Relaxed crystal structures

ZrNb3C4 (R-3m), relaxed in r2SCAN:
{"group": "R-3m", "cell": {"a": 3.205, "c": 31.448}, "sites": [["Zr", "3a", 0, 0, 0], ["Nb", "3b", 0, 0, 0.5], ["Nb", "6c", 0, 0, 0.2482], ["C", "6c", 0, 0, 0.1259], ["C", "6c", 0, 0, 0.3778]]}

ZrNb3C4 (Cmmm), relaxed in r2SCAN:
{"group": "Cmmm", "cell": {"a": 9.056, "b": 6.421, "c": 3.206}, "sites": [["Zr", "2a", 0, 0, 0], ["Nb", "2b", 0.5, 0, 0], ["Nb", "4f", 0.25, 0.25, 0.5], ["C", "4g", 0.2537, 0, 0], ["C", "4j", 0, 0.2572, 0.5]]}

HfNb3C4 (Pm-3m), relaxed in r2SCAN:
{"group": "Pm-3m", "cell": {"a": 4.518}, "sites": [["Hf", "1a", 0, 0, 0], ["Nb", "3c", 0, 0.5, 0.5], ["C", "1b", 0.5, 0.5, 0.5], ["C", "3d", 0.5, 0, 0]]}

HfNb3C4 (Cmmm), relaxed in r2SCAN:
{"group": "Cmmm", "cell": {"a": 9.024, "b": 6.396, "c": 3.194}, "sites": [["Hf", "2a", 0, 0, 0], ["Nb", "2b", 0.5, 0, 0], ["Nb", "4f", 0.25, 0.25, 0.5], ["C", "4g", 0.2522, 0, 0], ["C", "4j", 0, 0.2541, 0.5]]}

Nb2GeC (P63/mmc), relaxed in r2SCAN:
{"group": "P6_3/mmc", "cell": {"a": 3.265, "c": 12.437}, "sites": [["Nb", "4f", "1/3", "2/3", 0.5934], ["Ge", "2c", "1/3", "2/3", 0.25], ["C", "2a", 0, 0, 0]]}

HfNb2C3 (P-3m1), relaxed in r2SCAN:
{"group": "P-3m1", "cell": {"a": 3.206, "c": 7.841}, "sites": [["Hf", "1a", 0, 0, 0], ["Nb", "2d", "1/3", "2/3", 0.3399], ["C", "1b", 0, 0, 0.5], ["C", "2d", "1/3", "2/3", 0.828]]}

HfNb2C3 (C2/m), relaxed in r2SCAN:
{"group": "C2/m", "cell": {"a": 5.543, "b": 9.605, "c": 5.552, "beta": 109.42}, "sites": [["Hf", "4g", 0, 0.1668, 0], ["Nb", "2b", 0, 0.5, 0], ["Nb", "2c", 0, 0, 0.5], ["Nb", "4h", 0, 0.3322, 0.5], ["C", "4i", 0.2538, 0, 0.2564], ["C", "8j", 0.2501, 0.3343, 0.2534]]}

TaNb5C4 (C2/m), relaxed in r2SCAN:
{"group": "C2/m", "cell": {"a": 13.698, "b": 3.128, "c": 6.27, "beta": 103.81}, "sites": [["Ta", "2a", 0, 0, 0], ["Nb", "2c", 0, 0, 0.5], ["Nb", "4i", 0.3333, 0, 0.6725], ["Nb", "4i", 0.3338, 0, 0.155], ["C", "4i", 0.1662, 0, 0.0859], ["C", "4i", 0.4969, 0, 0.7483]]}
